Relaxed point defects in Ti4MoC5 (R-3m)

Each is one defect in a periodic cell, named by the atoms that it adds and removes. Nearby atoms may have rearranged, and its site needn't be the most stable one. Unless it was free, the lattice is the bulk crystal's, which may come from another functional.

Os in place of one C atom (C44Mo9OsTi36), relaxed in r2SCAN:
90
Lattice="4.5838 7.9393 0 -9.1676 0 0 -13.7513 -9.7036 12.5527" pbc="T T T"
Mo -4.583 2.585 0.015
Mo -2.999 5.328 0.017
Mo 3.006 5.326 0.017
Mo -7.429 2.771 0.119
Mo -1.732 2.768 0.113
Mo -4.583 7.701 0.116
C -7.625 0.876 1.292
C -4.581 0.877 1.256
C -1.537 0.876 1.291
C 0.003 3.544 1.291
C -6.069 3.553 1.344
C -3.09 3.552 1.342
C -4.581 6.132 1.345
C -1.52 6.18 1.255
C 1.525 6.18 1.256
Ti -4.581 -0.882 2.48
Ti -9.165 1.764 2.473
Ti -10.704 -0.882 2.578
Ti -7.626 -0.881 2.578
Ti -6.103 1.755 2.581
Ti -3.058 1.755 2.58
Ti -7.643 4.421 2.584
Ti -4.58 4.413 2.554
Ti -1.518 4.42 2.583
C -10.707 -2.637 3.789
C -7.622 -2.637 3.789
C -4.581 -2.648 3.762
C -9.165 -0.004 3.778
C -6.111 0.002 3.765
C -3.051 0.002 3.765
C -4.581 2.631 3.789
C -7.631 2.651 3.779
C -1.531 2.651 3.778
Ti -12.22 -1.76 5.028
Ti -9.165 -1.762 5.035
Ti -6.109 -1.76 5.028
Ti -10.686 0.887 5.026
Ti -7.643 0.888 5.027
Ti -4.581 0.886 5.028
Ti -9.165 3.518 5.028
Ti -6.106 3.526 5.037
Ti -3.056 3.526 5.036
C -15.274 -3.527 6.272
C -12.223 -3.527 6.272
C -9.165 -3.531 6.269
C -10.696 -0.881 6.264
C -7.633 -0.881 6.264
C -4.581 -0.882 6.264
C -9.165 1.768 6.251
C -6.106 1.766 6.272
C -3.056 1.766 6.272
Ti -15.296 -5.287 7.496
Ti -12.201 -5.287 7.497
Ti -9.165 -5.293 7.533
Ti -10.689 -2.66 7.497
Ti -7.641 -2.661 7.496
Ti -13.748 -2.647 7.482
Ti -12.23 0.016 7.492
Ti -9.165 -0.001 7.486
Ti -6.099 0.016 7.491
C -9.165 -1.783 8.732
C -10.711 0.896 8.732
C -7.619 0.895 8.732
C -16.807 -4.41 8.777
C -13.749 -4.386 8.768
C -10.691 -4.41 8.777
C -15.254 -1.775 8.768
C -12.242 -1.775 8.769
C -13.749 0.887 8.778
Ti -13.75 -6.091 9.881
Ti -10.764 -0.919 9.883
Ti -7.563 -0.922 9.88
Ti -16.809 -6.171 10.031
Ti -10.691 -6.172 10.032
Ti -15.274 -3.525 10.019
Ti -12.223 -3.525 10.019
Ti -9.165 -3.529 10.029
Ti -13.748 -0.881 10.014
C -19.838 -7.928 11.28
C -16.829 -7.928 11.28
C -18.333 -5.29 11.304
C -15.297 -5.275 11.28
C -12.201 -5.275 11.281
C -16.801 -2.669 11.281
C -10.697 -2.67 11.282
C -13.749 -2.645 11.318
Os -13.744 -7.939 11.365
Mo -19.951 -9.645 12.548
Mo -16.715 -9.647 12.548
Mo -13.748 -4.517 12.55

Ca in place of one Ti atom (C45CaMo9Ti35), relaxed in r2SCAN:
90
Lattice="4.5838 7.9393 0 -9.1676 0 0 -13.7513 -9.7036 12.5527" pbc="T T T"
C -7.568 0.841 1.177
C -1.599 0.841 1.177
C 0 3.612 1.177
C -4.584 0.88 1.257
C -6.111 3.529 1.269
C -3.057 3.529 1.269
C -4.584 6.175 1.269
C -1.526 6.176 1.257
C 1.526 6.176 1.257
Ti -10.692 -0.9 2.546
Ti -7.643 -0.9 2.546
Ti -4.584 -0.882 2.524
Ca -9.168 1.764 2.518
Ti -6.098 1.776 2.546
Ti -3.069 1.776 2.546
Ti -7.622 4.417 2.547
Ti -4.584 4.411 2.533
Ti -1.545 4.417 2.547
C -10.696 -2.646 3.775
C -7.639 -2.646 3.775
C -4.584 -2.646 3.764
C -9.168 -0.11 3.837
C -6.112 0 3.765
C -3.056 0 3.765
C -4.584 2.646 3.776
C -7.544 2.702 3.837
C -1.623 2.702 3.837
Ti -12.224 -1.763 5.037
Ti -6.111 -1.763 5.037
Ti -10.701 0.879 5.043
Ti -7.634 0.879 5.043
Ti -4.584 0.881 5.037
Ti -9.168 3.535 5.041
Ti -9.168 -1.779 5.055
Ti -6.098 3.536 5.053
Ti -3.07 3.536 5.053
C -15.278 -3.522 6.292
C -12.224 -3.522 6.292
C -9.168 -3.528 6.31
C -10.701 -0.884 6.291
C -7.634 -0.884 6.291
C -4.584 -0.882 6.277
C -12.228 1.76 6.292
C -9.168 1.764 6.278
C -6.107 1.76 6.292
Ti -15.28 -5.293 7.525
Ti -12.223 -5.293 7.525
Ti -9.168 -5.297 7.532
Ti -13.751 -2.648 7.517
Ti -10.699 -2.645 7.531
Ti -7.636 -2.645 7.531
Ti -12.223 0.001 7.522
Ti -9.168 0 7.526
Ti -6.112 0.001 7.522
C -16.809 -4.414 8.791
C -13.751 -4.415 8.783
C -10.693 -4.414 8.791
C -15.281 -1.762 8.788
C -12.222 -1.762 8.788
C -9.168 -1.762 8.794
C -13.751 0.884 8.791
C -10.695 0.882 8.79
C -7.64 0.882 8.79
Ti -16.809 -6.174 10.02
Ti -13.751 -6.174 10.013
Ti -10.694 -6.174 10.02
Ti -15.278 -3.528 10.014
Ti -12.225 -3.528 10.014
Ti -9.168 -3.531 10.02
Ti -13.751 -0.883 10.012
Ti -10.697 -0.882 10.016
Ti -7.638 -0.882 10.016
C -13.751 -2.647 11.237
C -19.859 -7.937 11.278
C -16.811 -7.937 11.278
C -13.751 -7.939 11.29
C -18.335 -5.293 11.283
C -15.282 -5.291 11.278
C -12.22 -5.291 11.278
C -16.807 -2.651 11.278
C -10.696 -2.651 11.278
Mo -15.289 -7.051 12.534
Mo -12.214 -7.051 12.534
Mo -19.86 -4.412 12.55
Mo -16.81 -4.412 12.55
Mo -13.751 -4.385 12.514
Mo -15.255 -1.778 12.514
Mo -12.248 -1.778 12.514
Mo -9.168 -1.776 12.534
Mo -18.335 -7.055 12.55

Ca in place of one Mo atom (C45CaMo8Ti36), relaxed in r2SCAN:
90
Lattice="4.5838 7.9393 0 -9.1676 0 0 -13.7513 -9.7036 12.5527" pbc="T T T"
Ca -9.165 0.002 0.001
Mo -6.1 0.002 0.001
Mo -3.06 0.002 0.001
Mo -4.582 2.648 0.017
Mo -7.629 2.657 0.003
Mo -1.531 2.657 0.003
Mo 3.053 5.285 -0.001
C -7.556 0.929 1.305
C -4.581 0.892 1.278
C -1.606 0.929 1.305
C -6.102 3.526 1.279
C -3.06 3.526 1.278
C 0.002 3.536 1.264
C -4.581 6.084 1.304
C -1.52 6.173 1.263
C 1.525 6.173 1.262
Ti -10.697 -0.883 2.536
Ti -7.632 -0.884 2.536
Ti -4.581 -0.877 2.532
Ti -9.165 1.772 2.534
Ti -7.634 4.41 2.531
Ti -1.527 4.411 2.532
Ti -6.088 1.777 2.558
Ti -3.074 1.777 2.558
Ti -4.581 4.389 2.557
C -10.695 -2.647 3.771
C -7.634 -2.647 3.771
C -4.581 -2.644 3.764
C -9.165 0 3.767
C -6.105 0 3.771
C -3.057 0 3.771
C -4.581 2.648 3.796
C -7.636 2.652 3.771
C -1.526 2.652 3.77
Ti -12.22 -1.763 5.029
Ti -9.165 -1.762 5.033
Ti -6.11 -1.763 5.029
Ti -10.691 0.882 5.032
Ti -7.638 0.883 5.032
Ti -4.581 0.879 5.046
Ti -9.165 3.53 5.026
Ti -6.113 3.533 5.044
Ti -3.05 3.533 5.043
C -12.22 -3.525 6.274
C -9.165 -3.524 6.283
C -6.109 -3.525 6.274
C -13.749 -0.881 6.277
C -10.692 -0.881 6.277
C -7.638 -0.881 6.277
C -12.22 1.763 6.281
C -9.165 1.763 6.271
C -6.109 1.763 6.281
Ti -15.28 -5.295 7.511
Ti -12.217 -5.295 7.511
Ti -9.165 -5.291 7.529
Ti -13.749 -2.64 7.509
Ti -10.691 -2.644 7.522
Ti -7.638 -2.644 7.523
Ti -12.22 0.002 7.525
Ti -9.165 0 7.522
Ti -6.11 0.002 7.525
C -16.804 -4.413 8.784
C -13.749 -4.409 8.758
C -10.693 -4.413 8.784
C -15.273 -1.761 8.784
C -12.224 -1.761 8.784
C -9.165 -1.762 8.788
C -13.749 0.883 8.791
C -10.696 0.886 8.783
C -7.634 0.886 8.783
Ti -16.802 -6.172 10.024
Ti -10.696 -6.172 10.023
Ti -13.749 -6.15 9.998
Ti -15.256 -3.539 9.997
Ti -12.241 -3.538 9.997
Ti -9.165 -3.533 10.02
Ti -13.749 -0.884 10.022
Ti -10.697 -0.878 10.018
Ti -7.631 -0.878 10.019
C -13.749 -7.845 11.25
C -16.724 -2.691 11.25
C -19.855 -7.934 11.291
C -16.81 -7.935 11.292
C -18.333 -5.297 11.291
C -15.27 -5.287 11.276
C -12.228 -5.287 11.276
C -13.748 -2.653 11.277
C -10.773 -2.691 11.25
Mo -13.749 -4.411 12.538
Mo -16.797 -4.417 12.551

Ca in place of one C atom (C44CaMo9Ti36), relaxed in r2SCAN:
90
Lattice="4.5838 7.9393 0 -9.1676 0 0 -13.7513 -9.7036 12.5527" pbc="T T T"
Mo -4.584 7.758 0.145
Mo -7.462 2.698 0.223
Mo -1.705 2.698 0.223
C -7.635 0.867 1.326
C -4.584 0.866 1.264
C -1.533 0.867 1.326
C -6.086 3.53 1.308
C -3.081 3.53 1.308
C 0 3.513 1.328
C -4.584 6.149 1.283
C -1.525 6.162 1.261
C 1.525 6.162 1.261
Ti -4.584 -0.893 2.47
Ti -9.168 1.756 2.53
Ti -4.584 4.409 2.545
Ti -10.712 -0.88 2.587
Ti -7.623 -0.88 2.587
Ti -6.106 1.732 2.61
Ti -3.062 1.732 2.61
Ti -7.654 4.416 2.597
Ti -1.513 4.416 2.597
C -4.584 -2.652 3.769
C -10.697 -2.647 3.772
C -7.638 -2.647 3.772
C -9.168 -0.014 3.797
C -6.115 -0.003 3.771
C -3.052 -0.003 3.771
C -7.63 2.646 3.794
C -4.584 2.642 3.782
C -1.537 2.646 3.794
Ti -12.221 -1.757 5.029
Ti -9.168 -1.755 5.046
Ti -6.114 -1.757 5.029
Ti -4.584 0.88 5.037
Ti -9.168 3.52 5.036
Ti -6.106 3.528 5.036
Ti -3.061 3.528 5.036
Ti -10.686 0.881 5.052
Ti -7.649 0.881 5.052
C -12.21 -3.525 6.264
C -9.168 -3.521 6.282
C -6.126 -3.525 6.264
C -10.698 -0.882 6.277
C -7.637 -0.882 6.277
C -4.584 -0.854 6.256
C -12.223 1.764 6.284
C -9.168 1.772 6.262
C -6.112 1.764 6.284
Ti -15.317 -5.266 7.464
Ti -12.185 -5.266 7.464
Ti -10.689 -2.665 7.479
Ti -7.646 -2.665 7.479
Ti -13.751 -2.62 7.453
Ti -12.24 0.018 7.486
Ti -6.095 0.018 7.486
Ti -9.168 -5.294 7.552
Ti -9.168 0.006 7.56
C -13.751 -4.269 8.68
C -15.222 -1.792 8.743
C -12.28 -1.792 8.743
C -16.815 -4.413 8.786
C -10.688 -4.413 8.786
C -9.168 -1.738 8.822
C -13.751 0.887 8.791
C -10.669 0.885 8.809
C -7.666 0.885 8.809
Ti -13.751 -5.771 9.747
Ti -10.942 -1.062 9.863
Ti -7.393 -1.062 9.863
Ti -16.783 -6.188 10.043
Ti -10.719 -6.188 10.043
Ti -15.299 -3.519 10.033
Ti -12.203 -3.519 10.033
Ti -9.168 -3.526 10.041
Ti -13.751 -0.858 10.042
Ca -13.751 -7.71 10.836
C -19.906 -7.948 11.277
C -16.764 -7.948 11.277
C -15.243 -5.356 11.264
C -12.259 -5.356 11.264
C -18.335 -5.305 11.326
C -16.816 -2.646 11.278
C -10.686 -2.646 11.278
C -13.751 -2.66 11.362
Mo -19.964 -9.654 12.545
Mo -16.707 -9.654 12.545
Mo -18.335 -7.177 12.535
Mo -13.751 -4.571 12.531
Mo -16.707 -4.366 12.534
Mo -10.796 -4.366 12.534

V in place of one Ti atom (C45Mo9Ti35V), relaxed in r2SCAN:
90
Lattice="4.5838 7.9393 0 -9.1676 0 0 -13.7513 -9.7036 12.5527" pbc="T T T"
Mo -1.536 2.653 -0.001
Mo 0.007 5.281 0.001
Mo 3.044 5.3 -0.001
Mo -4.579 7.931 -0.001
C -7.637 0.883 1.267
C -4.582 0.885 1.266
C -1.525 0.884 1.266
C -6.11 3.531 1.265
C -3.053 3.53 1.266
C 0.003 3.531 1.268
C -4.581 6.177 1.264
C -1.526 6.176 1.267
C 1.531 6.175 1.268
Ti -10.693 -0.88 2.533
Ti -7.637 -0.88 2.535
Ti -4.581 -0.882 2.529
Ti -9.165 1.766 2.525
Ti -6.11 1.766 2.534
Ti -3.053 1.766 2.535
Ti -7.638 4.412 2.54
Ti -4.582 4.412 2.526
Ti -1.524 4.412 2.539
C -10.693 -2.643 3.768
C -7.636 -2.643 3.768
C -4.581 -2.646 3.773
C -9.165 0.001 3.77
C -6.111 0.001 3.768
C -3.051 0.001 3.768
C -7.637 2.648 3.768
C -4.581 2.647 3.766
C -1.525 2.647 3.768
Ti -12.216 -1.759 5.04
Ti -9.164 -1.76 5.036
Ti -6.113 -1.759 5.04
Ti -10.69 0.884 5.036
Ti -7.639 0.883 5.037
Ti -4.581 0.884 5.034
Ti -9.165 3.525 5.041
Ti -6.108 3.531 5.034
Ti -3.054 3.53 5.034
C -15.277 -3.527 6.281
C -12.22 -3.527 6.281
C -9.165 -3.523 6.279
C -13.748 -0.879 6.28
C -10.666 -0.866 6.298
C -7.663 -0.866 6.297
C -9.165 1.736 6.296
C -12.217 1.764 6.28
C -6.112 1.764 6.28
Ti -15.274 -5.296 7.524
Ti -12.222 -5.297 7.524
Ti -9.164 -5.292 7.523
Ti -13.748 -2.646 7.527
Ti -10.689 -2.642 7.523
Ti -7.639 -2.641 7.523
Ti -12.215 0.003 7.524
V -9.166 -0.001 7.509
Ti -6.114 0.002 7.524
C -16.804 -4.409 8.787
C -13.748 -4.414 8.789
C -10.693 -4.409 8.788
C -15.28 -1.76 8.789
C -12.217 -1.76 8.789
C -9.165 -1.736 8.768
C -13.748 0.883 8.788
C -10.67 0.87 8.768
C -7.66 0.87 8.769
Ti -16.799 -6.177 10.016
Ti -13.748 -6.176 10.018
Ti -10.699 -6.177 10.018
Ti -15.277 -3.527 10.026
Ti -12.22 -3.527 10.024
Ti -9.164 -3.521 10.017
Ti -13.748 -0.88 10.023
Ti -10.69 -0.879 10.018
Ti -7.639 -0.879 10.018
C -19.862 -7.938 11.283
C -16.803 -7.938 11.282
C -13.748 -7.938 11.285
C -18.332 -5.291 11.285
C -15.277 -5.293 11.283
C -12.221 -5.293 11.282
C -16.806 -2.644 11.282
C -13.748 -2.645 11.292
C -10.692 -2.644 11.283
Mo -19.873 -9.694 12.551
Mo -16.794 -9.695 12.551
Mo -18.331 -7.07 12.551
Mo -21.379 -7.049 12.551
Mo -16.794 -4.402 12.551

V in place of one Mo atom (C45Mo8Ti36V), relaxed in r2SCAN:
90
Lattice="4.5838 7.9393 0 -9.1676 0 0 -13.7513 -9.7036 12.5527" pbc="T T T"
V -9.164 0.002 0.001
Mo -6.109 0.001 0.001
Mo -3.054 0.001 0.001
Mo -7.638 2.647 0.001
Mo -4.58 2.648 0.006
Mo -1.524 2.646 0.001
Mo -6.108 5.295 0.001
Mo -3.055 5.296 0.001
C -7.665 0.868 1.234
C -1.496 0.867 1.234
C -4.581 6.21 1.235
C -4.581 0.884 1.27
C -6.108 3.53 1.269
C -3.054 3.53 1.269
C 0.003 3.529 1.263
C -1.526 6.177 1.262
C 1.531 6.177 1.263
Ti -10.687 -0.878 2.515
Ti -7.643 -0.878 2.517
Ti -4.581 -0.879 2.531
Ti -9.165 1.759 2.517
Ti -6.109 1.765 2.526
Ti -3.053 1.765 2.526
Ti -7.635 4.411 2.531
Ti -4.581 4.413 2.527
Ti -1.528 4.411 2.53
C -10.691 -2.644 3.76
C -7.638 -2.644 3.76
C -4.581 -2.645 3.763
C -9.165 0.002 3.76
C -6.111 0.002 3.76
C -3.052 0.002 3.76
C -7.637 2.646 3.76
C -4.581 2.648 3.761
C -1.525 2.646 3.76
Ti -12.219 -1.762 5.03
Ti -9.165 -1.762 5.028
Ti -6.11 -1.762 5.03
Ti -10.692 0.883 5.027
Ti -7.638 0.883 5.027
Ti -4.581 0.885 5.031
Ti -9.165 3.529 5.03
Ti -6.108 3.53 5.031
Ti -3.054 3.53 5.031
C -15.277 -3.527 6.277
C -12.221 -3.527 6.277
C -9.165 -3.527 6.278
C -13.749 -0.881 6.277
C -10.692 -0.881 6.277
C -7.637 -0.881 6.277
C -12.221 1.766 6.278
C -9.165 1.766 6.277
C -6.109 1.766 6.278
Ti -15.276 -5.291 7.524
Ti -12.222 -5.291 7.524
Ti -9.165 -5.29 7.525
Ti -13.749 -2.646 7.524
Ti -10.692 -2.645 7.528
Ti -7.638 -2.644 7.527
Ti -12.22 0.001 7.524
Ti -9.165 0.001 7.526
Ti -6.11 0.001 7.525
C -16.805 -4.407 8.795
C -13.749 -4.409 8.794
C -10.693 -4.407 8.795
C -15.278 -1.764 8.794
C -12.219 -1.764 8.794
C -9.165 -1.763 8.795
C -13.749 0.884 8.792
C -10.691 0.883 8.795
C -7.638 0.883 8.795
Ti -16.802 -6.172 10.023
Ti -13.748 -6.174 10.028
Ti -10.695 -6.172 10.024
Ti -15.277 -3.526 10.029
Ti -12.22 -3.526 10.029
Ti -9.165 -3.52 10.038
Ti -13.748 -0.883 10.024
Ti -10.687 -0.883 10.039
Ti -7.643 -0.883 10.038
C -13.749 -7.971 11.32
C -19.861 -7.938 11.292
C -16.804 -7.938 11.292
C -18.332 -5.29 11.292
C -15.276 -5.291 11.286
C -12.221 -5.291 11.285
C -16.833 -2.629 11.32
C -13.749 -2.645 11.285
C -10.664 -2.629 11.32
Mo -13.747 -4.409 12.548

V in place of one C atom (C44Mo9Ti36V, net moment 2.6 μB), relaxed in r2SCAN:
90
Lattice="4.5838 7.9393 0 -9.1676 0 0 -13.7513 -9.7036 12.5527" pbc="T T T"
Mo -6.12 0.005 0.024
Mo -3.047 0.005 0.024
Mo -4.584 2.6 0.003
Mo -3.017 5.318 0
Mo 0 5.285 0.025
Mo 3.017 5.318 0
Mo -7.594 2.673 0.054
Mo -1.574 2.673 0.054
Mo -4.584 7.886 0.053
C -7.65 0.888 1.275
C -4.584 0.888 1.285
C -1.517 0.888 1.275
C -6.123 3.521 1.27
C -3.045 3.521 1.27
C 0 3.516 1.274
C -4.584 6.188 1.271
C -1.533 6.173 1.285
C 1.533 6.173 1.285
Ti -4.584 -0.881 2.531
Ti -9.168 1.765 2.526
Ti -4.584 4.411 2.532
Ti -10.7 -0.873 2.554
Ti -7.635 -0.873 2.554
Ti -6.119 1.756 2.556
Ti -3.049 1.756 2.556
Ti -7.648 4.408 2.551
Ti -1.519 4.408 2.551
C -10.692 -2.648 3.767
C -7.643 -2.648 3.767
C -4.584 -2.649 3.771
C -9.168 -0.001 3.78
C -6.114 0.002 3.773
C -3.053 0.002 3.773
C -7.638 2.646 3.775
C -4.584 2.649 3.774
C -1.53 2.646 3.775
Ti -12.221 -1.764 5.028
Ti -9.168 -1.764 5.039
Ti -6.114 -1.764 5.028
Ti -10.692 0.882 5.046
Ti -7.643 0.882 5.046
Ti -4.584 0.887 5.04
Ti -9.168 3.524 5.032
Ti -6.108 3.527 5.037
Ti -3.06 3.527 5.037
C -12.208 -3.537 6.271
C -9.168 -3.521 6.292
C -6.127 -3.537 6.271
C -10.694 -0.882 6.286
C -7.641 -0.882 6.286
C -4.584 -0.865 6.27
C -12.218 1.761 6.294
C -9.168 1.762 6.283
C -6.118 1.761 6.294
Ti -15.289 -5.283 7.509
Ti -12.214 -5.283 7.509
Ti -10.7 -2.659 7.506
Ti -7.635 -2.659 7.506
Ti -13.751 -2.647 7.468
Ti -12.236 0.002 7.507
Ti -9.168 -0.002 7.54
Ti -6.099 0.002 7.507
Ti -9.168 -5.294 7.558
C -13.751 -4.322 8.735
C -15.202 -1.808 8.735
C -12.301 -1.808 8.735
C -16.815 -4.415 8.8
C -10.688 -4.415 8.8
C -13.751 0.891 8.801
C -9.168 -1.708 8.882
C -10.646 0.855 8.882
C -7.689 0.855 8.882
Ti -16.788 -6.187 10.048
Ti -10.715 -6.187 10.048
Ti -13.751 -5.803 9.983
Ti -15.295 -3.537 10.038
Ti -12.208 -3.537 10.038
Ti -9.168 -3.506 10.046
Ti -11.018 -1.068 9.981
Ti -7.317 -1.068 9.981
Ti -13.751 -0.864 10.038
V -13.751 -7.94 10.336
C -19.841 -7.943 11.307
C -16.829 -7.943 11.307
C -18.335 -5.293 11.328
C -15.288 -5.271 11.308
C -12.215 -5.271 11.308
C -16.793 -2.663 11.306
C -10.71 -2.663 11.306
C -13.751 -2.646 11.341
